Relaxed point defects in Zr6Pd16In7 (Fm-3m)

Each is one defect in a periodic cell, named by the atoms that it adds and removes. Nearby atoms may have rearranged, and its site needn't be the most stable one. Unless it was free, the lattice is the bulk crystal's, which may come from another functional.

One interstitial C atom (CIn14Pd32Zr12), relaxed in r2SCAN with the lattice free:
59
Lattice="-6.401 0 6.401 6.401 0 6.401 0 12.7728 0" pbc="T T T"
Zr 0.009 0.008 2.357
In 0.009 3.189 3.17
In 0.009 9.6 3.17
Zr 0.009 6.394 3.75
Pd -1.975 4.403 4.402
Pd 1.994 4.403 4.402
Pd -1.975 8.385 4.402
Pd 1.994 8.385 4.402
Pd -1.517 1.555 4.86
Pd 1.536 1.555 4.86
Pd -1.517 11.234 4.86
Pd 1.536 11.234 4.86
Zr -4.021 0.008 6.387
In 0.009 0.008 6.387
Zr 4.04 0.008 6.387
In -3.208 3.189 6.387
In 3.227 3.189 6.387
Zr 0.009 3.733 6.387
Zr -2.628 6.394 6.387
Zr 2.647 6.394 6.387
Zr 0.009 9.055 6.387
In -3.208 9.6 6.387
In 3.227 9.6 6.387
Pd -1.517 1.555 7.914
Pd 1.536 1.555 7.914
Pd -4.847 4.883 7.932
Pd 4.866 4.883 7.932
Pd -4.847 7.906 7.932
Pd 4.866 7.906 7.932
Pd -1.517 11.234 7.914
Pd 1.536 11.234 7.914
Pd -4.34 2.048 8.438
Pd 4.359 2.048 8.438
Pd -1.975 4.403 8.372
Pd 1.994 4.403 8.372
Pd -1.975 8.385 8.372
Pd 1.994 8.385 8.372
Pd -4.34 10.74 8.438
Pd 4.359 10.74 8.438
Zr 0.009 6.394 9.024
In -3.191 0.008 9.588
In 3.21 0.008 9.588
In 0.009 3.189 9.604
In -3.191 6.394 9.588
In 3.21 6.394 9.588
In 0.009 9.6 9.604
Zr 0.009 0.008 10.418
Pd -2.042 2.048 10.737
Pd 2.061 2.048 10.737
Pd -2.042 10.74 10.737
Pd 2.061 10.74 10.737
Pd -1.535 4.883 11.243
Pd 1.554 4.883 11.243
Pd -1.535 7.906 11.243
Pd 1.554 7.906 11.243
C 0.009 0.008 12.788
Zr 0.009 2.401 12.788
In 0.009 6.394 12.788
Zr 0.009 10.388 12.788
